Relaxed crystal structures

MnNb2O7 (C2/c), relaxed in r2SCAN:
{"group": "C2/c", "cell": {"a": 16.987, "b": 4.762, "c": 5.449, "beta": 90.73}, "sites": [["Mn", "4d", 0.25, 0.25, 0.5], ["Nb", "8f", 0.1014, 0.2443, 0.1634], ["O", "4e", 0, 0.0977, 0.25], ["O", "8f", 0.0758, 0.4329, 0.8881], ["O", "8f", 0.2123, 0.431, 0.204], ["O", "8f", 0.1512, 0.0792, 0.5026]]}

GeNb2O7 (C2/c), relaxed in r2SCAN:
{"group": "C2/c", "cell": {"a": 16.97, "b": 4.768, "c": 5.47, "beta": 91.26}, "sites": [["Ge", "4d", 0.25, 0.25, 0.5], ["Nb", "8f", 0.1006, 0.2434, 0.1585], ["O", "4e", 0, 0.0944, 0.25], ["O", "8f", 0.0753, 0.4357, 0.8871], ["O", "8f", 0.2113, 0.4266, 0.2073], ["O", "8f", 0.1516, 0.0791, 0.5012]]}

GeNb2O7 (C2/c), relaxed in PBEsol:
{"group": "C2/c", "cell": {"a": 16.982, "b": 4.769, "c": 5.463, "beta": 91.24}, "sites": [["Ge", "4d", 0.25, 0.25, 0.5], ["Nb", "8f", 0.1005, 0.2425, 0.1599], ["O", "4e", 0, 0.0936, 0.25], ["O", "8f", 0.0756, 0.4385, 0.8889], ["O", "8f", 0.211, 0.4252, 0.2054], ["O", "8f", 0.1512, 0.0786, 0.5001]]}

MnNb2O7 (C2/c), relaxed in PBEsol:
{"group": "C2/c", "cell": {"a": 16.968, "b": 4.75, "c": 5.415, "beta": 90.84}, "sites": [["Mn", "4d", 0.25, 0.25, 0.5], ["Nb", "8f", 0.1017, 0.2432, 0.1656], ["O", "4e", 0, 0.0974, 0.25], ["O", "8f", 0.0765, 0.4333, 0.8875], ["O", "8f", 0.2126, 0.4317, 0.204], ["O", "8f", 0.1517, 0.0792, 0.5035]]}

Cu3Nb4O13 (P-1), relaxed in r2SCAN:
{"group": "P-1", "cell": {"a": 6.434, "b": 6.303, "c": 7.638, "alpha": 67.74, "beta": 78.79, "gamma": 88.02}, "sites": [["Cu", "1a", 0, 0, 0], ["Cu", "2i", 0.6178, 0.3731, 0.8277], ["Nb", "2i", 0.6667, 0.153, 0.2523], ["Nb", "2i", 0.1012, 0.4624, 0.6869], ["O", "2i", 0.4827, 0.214, 0.0875], ["O", "2i", -0.0592, 0.251, 0.2952], ["O", "2i", 0.8143, 0.4718, 0.5842], ["O", "2i", 0.3762, 0.5255, 0.7383], ["O", "2i", 0.1198, 0.7048, 0.0718], ["O", "2i", 0.7966, 0.8716, 0.2364], ["O", "1f", 0.5, 0, 0.5]]}

Mg3Nb4O13 (P-1), no spin, relaxed in r2SCAN:
{"group": "P-1", "cell": {"a": 5.679, "b": 6.36, "c": 7.74, "alpha": 65.93, "beta": 82.66, "gamma": 92.69}, "sites": [["Mg", "1a", 0, 0, 0], ["Mg", "2i", 0.5455, 0.2592, 0.826], ["Nb", "2i", 0.6433, 0.1429, 0.2405], ["Nb", "2i", 0.0692, 0.4846, 0.6928], ["O", "2i", 0.4016, 0.0918, 0.1193], ["O", "2i", -0.0291, 0.2354, 0.3027], ["O", "2i", 0.7903, 0.4167, 0.5785], ["O", "2i", 0.3789, 0.542, 0.785], ["O", "2i", 0.1481, 0.7108, 0.061], ["O", "2i", 0.7734, 0.8464, 0.2415], ["O", "1f", 0.5, 0, 0.5]]}

Mg3Nb4O13 (P-1), no spin, relaxed in r2SCAN:
{"group": "P-1", "cell": {"a": 5.304, "b": 7.719, "c": 7.523, "alpha": 65.13, "beta": 89.94, "gamma": 105.37}, "sites": [["Mg", "1a", 0, 0, 0], ["Mg", "2i", 0.3839, 0.2973, 0.4733], ["Nb", "2i", 0.629, 0.1227, 0.2131], ["Nb", "2i", 0.0246, 0.5001, 0.714], ["O", "2i", 0.3301, 0.0752, 0.1191], ["O", "2i", 0.0756, 0.288, 0.3081], ["O", "2i", 0.7514, 0.4681, 0.5239], ["O", "2i", 0.3626, 0.6126, 0.774], ["O", "2i", 0.1166, 0.7312, 0.0508], ["O", "2i", 0.7609, 0.9049, 0.2583], ["O", "1f", 0.5, 0, 0.5]]}

GeNb2O7 (P2/c), relaxed in r2SCAN:
{"group": "P2/n", "cell": {"a": 7.035, "b": 3.881, "c": 10.44, "beta": 118.5}, "sites": [["Ge", "2f", 0.75, -0.0016, 0.25], ["Nb", "4g", 0.2199, 0.7327, 0.0579], ["O", "2e", 0.25, 0.7716, 0.25], ["O", "4g", 0.1732, 0.7656, 0.8583], ["O", "4g", 0.5207, 0.759, 0.1308], ["O", "4g", 0.8632, 0.7466, 0.9661]]}

GeNb2O7 (C2), relaxed in r2SCAN:
{"group": "I2", "cell": {"a": 7.087, "b": 3.858, "c": 10.5, "beta": 118.54}, "sites": [["Ge", "2b", 0.5, 0.25, 0], ["Nb", "4c", 0.9701, 1.0048, 0.8086], ["O", "2a", 0, -0.0244, 0], ["O", "4c", 0.9267, 0.981, 0.6105], ["O", "4c", 0.269, 0.0156, 0.8819], ["O", "4c", 0.6139, -0.009, 0.7156]]}
